Relaxed structures: Hf4Mn

In Hf4Mn, one Hf atom in 20 was replaced by Ti or Zr. All runs used one cell of 25 atoms, in which the atoms and the lattice relaxed.

Hf4Mn (I4/m), relaxed in r2SCAN-L (VASP):
{"group": "I4/m", "cell": {"a": 7.81, "c": 3.231}, "sites": [["Hf", "8h", 0.0834, 0.2674, 0.5], ["Mn", "2a", 0, 0, 0]]}

Ti substituting for Hf in Hf4Mn (I4/m), 1 in 20, relaxed in r2SCAN (our DFT code):
25
Lattice="-7.6669 0.077 0 0.0761 -7.8656 0 3.8715 -3.9713 8.0641" pbc="T T T"
Mn 0.056 -7.862 0
Ti -4.404 -5.855 0
Hf -1.67 -4.585 0
Hf -5.92 -3.234 0
Hf -3.169 -1.895 0
Hf -5.421 -8.452 1.592
Hf -2.11 -7.177 1.6
Hf 0.706 -5.852 1.594
Mn -3.805 -3.937 1.587
Hf -0.608 -2.004 1.615
Mn 0.079 -7.861 3.224
Hf -4.413 -5.903 3.214
Hf -1.639 -4.576 3.232
Hf -5.948 -3.214 3.233
Hf -3.18 -1.889 3.222
Hf -0.542 -9.874 4.85
Hf 2.233 -8.547 4.832
Hf -2.076 -7.186 4.831
Hf 0.691 -5.86 4.842
Mn -3.793 -3.89 4.84
Hf -4.403 -5.898 6.449
Hf -3.089 -9.746 6.47
Mn 0.067 -7.909 6.477
Hf -1.625 -4.557 6.472
Hf 1.685 -3.283 6.464

Ti substituting for Hf in Hf4Mn (I4/m), 1 in 20, relaxed in PBEsol (our DFT code):
25
Lattice="-7.5951 0.0613 0 0.0604 -7.7642 0 3.8277 -3.9127 7.9745" pbc="T T T"
Mn 0.038 -7.758 0
Ti -4.371 -5.8 0
Hf -1.664 -4.528 0
Hf -5.865 -3.202 0
Hf -3.141 -1.853 0
Hf -5.393 -8.348 1.575
Hf -2.101 -7.09 1.579
Hf 0.688 -5.751 1.578
Mn -3.778 -3.902 1.567
Hf -0.603 -2.001 1.597
Mn 0.063 -7.76 3.19
Hf -4.383 -5.86 3.179
Hf -1.639 -4.519 3.194
Hf -5.892 -3.187 3.196
Hf -3.155 -1.848 3.186
Hf -0.556 -9.772 4.795
Hf 2.189 -8.432 4.78
Hf -2.064 -7.1 4.779
Hf 0.672 -5.761 4.789
Mn -3.765 -3.848 4.785
Hf -3.079 -9.603 6.397
Mn 0.05 -7.815 6.407
Hf -4.37 -5.852 6.377
Hf -1.625 -4.497 6.399
Hf 1.666 -3.238 6.395

Ti substituting for Hf in Hf4Mn (I4/m), 1 in 20, relaxed in r2SCAN-L (VASP):
25
Lattice="-7.6797 0.0791 0 0.0785 -7.8652 0 3.8791 -3.9721 8.0635" pbc="T T T"
Mn 0.058 -7.861 0
Ti -4.407 -5.864 0
Hf -1.671 -4.58 0
Hf -5.928 -3.233 0
Hf -3.176 -1.885 0
Hf -5.429 -8.446 1.591
Hf -2.111 -7.179 1.599
Hf 0.707 -5.842 1.593
Mn -3.809 -3.936 1.588
Hf -0.607 -2.014 1.614
Mn 0.081 -7.86 3.216
Hf -4.417 -5.909 3.217
Hf -1.643 -4.572 3.232
Hf -5.955 -3.216 3.232
Hf -3.187 -1.879 3.223
Hf -0.538 -9.881 4.847
Hf 2.236 -8.544 4.831
Hf -2.076 -7.188 4.832
Hf 0.692 -5.851 4.841
Mn -3.799 -3.888 4.847
Hf -4.407 -5.907 6.45
Hf -3.093 -9.735 6.47
Mn 0.071 -7.908 6.475
Hf -1.628 -4.553 6.472
Hf 1.689 -3.286 6.465

Ti substituting for Hf in Hf4Mn (I4/m), 1 in 20, relaxed in HSE06 (our DFT code):
25
Lattice="-7.7289 0.073 0 0.0722 -7.9181 0 3.9005 -3.9955 8.0884" pbc="T T T"
Mn 0.059 -7.917 0
Ti -4.457 -5.902 0
Hf -1.734 -4.613 0
Hf -5.934 -3.265 0
Hf -3.192 -1.906 0
Hf -5.501 -8.507 1.596
Hf -2.094 -7.232 1.606
Hf 0.715 -5.883 1.595
Mn -3.839 -3.961 1.597
Hf -0.622 -2.026 1.619
Mn 0.075 -7.915 3.23
Hf -4.456 -5.952 3.22
Hf -1.693 -4.604 3.243
Hf -5.958 -3.242 3.246
Hf -3.199 -1.895 3.237
Hf 2.208 -8.599 4.846
Hf -2.058 -7.237 4.843
Hf -0.556 -9.948 4.869
Hf 0.701 -5.89 4.852
Mn -3.826 -3.919 4.858
Hf -3.114 -9.806 6.494
Mn 0.061 -7.956 6.491
Hf -4.45 -5.948 6.47
Hf -1.673 -4.584 6.492
Hf 1.734 -3.309 6.483

Zr substituting for Hf in Hf4Mn (I4/m), 1 in 20, relaxed in r2SCAN (our DFT code):
25
Lattice="-7.8402 -0.0246 0 -0.0246 -7.7787 0 3.9078 -3.8771 8.0828" pbc="T T T"
Mn -7.861 -7.798 0
Zr -4.602 -6.024 0
Hf -1.858 -4.542 0
Hf -6.001 -3.25 0
Hf -3.269 -1.802 0
Hf -5.804 -8.452 1.62
Hf -2.08 -7.137 1.619
Hf 0.633 -5.676 1.625
Mn -3.93 -3.894 1.619
Hf -0.664 -2.106 1.614
Mn -0.025 -7.778 3.234
Hf -4.595 -6.006 3.247
Hf -1.872 -4.544 3.229
Hf -5.993 -3.258 3.229
Hf -3.27 -1.795 3.228
Hf -0.687 -9.883 4.836
Mn -3.933 -3.901 4.849
Hf 2.036 -8.421 4.854
Hf -2.085 -7.135 4.854
Hf 0.638 -5.672 4.854
Hf -3.3 -9.577 6.457
Mn -0.022 -7.771 6.464
Hf -4.596 -6.007 6.469
Hf -1.872 -4.551 6.463
Hf 1.852 -3.235 6.463

Zr substituting for Hf in Hf4Mn (I4/m), 1 in 20, relaxed in PBEsol (our DFT code):
25
Lattice="-7.7287 -0.0133 0 -0.0133 -7.6889 0 3.8577 -3.8378 7.9985" pbc="T T T"
Mn -7.739 -7.697 0
Zr -4.525 -5.953 0
Hf -1.799 -4.485 0
Hf -5.938 -3.209 0
Hf -3.225 -1.774 0
Hf -5.684 -8.343 1.601
Hf -2.068 -7.053 1.603
Hf 0.63 -5.607 1.606
Mn -3.868 -3.845 1.601
Hf -0.649 -2.083 1.598
Mn -0.014 -7.687 3.199
Hf -4.518 -5.933 3.211
Hf -1.813 -4.487 3.195
Hf -5.929 -3.214 3.196
Hf -3.224 -1.767 3.196
Hf -0.66 -9.771 4.788
Hf 2.045 -8.324 4.803
Hf -2.071 -7.052 4.803
Hf 0.633 -5.605 4.802
Mn -3.872 -3.849 4.799
Hf -3.241 -9.458 6.392
Mn -0.011 -7.683 6.397
Hf -4.52 -5.934 6.401
Hf -1.813 -4.492 6.397
Hf 1.803 -3.202 6.395

Zr substituting for Hf in Hf4Mn (I4/m), 1 in 20, relaxed in r2SCAN-L (VASP):
25
Lattice="-7.845 -0.026 0 -0.0259 -7.7856 0 3.9096 -3.8798 8.0831" pbc="T T T"
Mn -7.869 -7.808 0
Zr -4.603 -6.036 0
Hf -1.855 -4.544 0
Hf -6.009 -3.259 0
Hf -3.275 -1.799 0
Hf -5.803 -8.46 1.618
Hf -2.09 -7.146 1.619
Hf 0.629 -5.678 1.624
Mn -3.929 -3.891 1.624
Hf -0.662 -2.114 1.614
Mn -0.028 -7.786 3.228
Hf -4.596 -6.015 3.246
Hf -1.868 -4.546 3.231
Hf -6.003 -3.264 3.23
Hf -3.275 -1.793 3.231
Hf -0.686 -9.895 4.838
Hf 2.042 -8.426 4.852
Hf -2.094 -7.144 4.853
Hf 0.634 -5.673 4.852
Mn -3.937 -3.906 4.855
Hf -3.307 -9.583 6.459
Mn -0.02 -7.771 6.459
Hf -4.598 -6.019 6.469
Hf -1.868 -4.554 6.465
Hf 1.845 -3.24 6.464

Zr substituting for Hf in Hf4Mn (I4/m), 1 in 20, relaxed in HSE06 (our DFT code):
25
Lattice="-7.8779 -0.0065 0 -0.0065 -7.8576 0 3.9357 -3.9255 8.1075" pbc="T T T"
Mn -7.883 -7.86 0
Zr -4.608 -6.025 0
Hf -1.848 -4.586 0
Hf -6.03 -3.264 0
Hf -3.28 -1.846 0
Hf -5.804 -8.525 1.623
Hf -2.085 -7.201 1.623
Hf 0.651 -5.771 1.629
Mn -3.941 -3.928 1.623
Hf -0.662 -2.087 1.62
Mn -0.007 -7.857 3.244
Hf -1.861 -4.59 3.24
Hf -6.023 -3.277 3.238
Hf -3.281 -1.845 3.24
Hf -4.604 -6.022 3.254
Hf -0.669 -9.947 4.854
Hf 2.074 -8.515 4.868
Hf -2.087 -7.202 4.869
Hf 0.655 -5.77 4.867
Mn -3.943 -3.932 4.864
Hf -3.292 -9.703 6.478
Mn -0.005 -7.853 6.484
Hf -4.604 -6.02 6.488
Hf -1.861 -4.593 6.484
Hf 1.857 -3.269 6.484
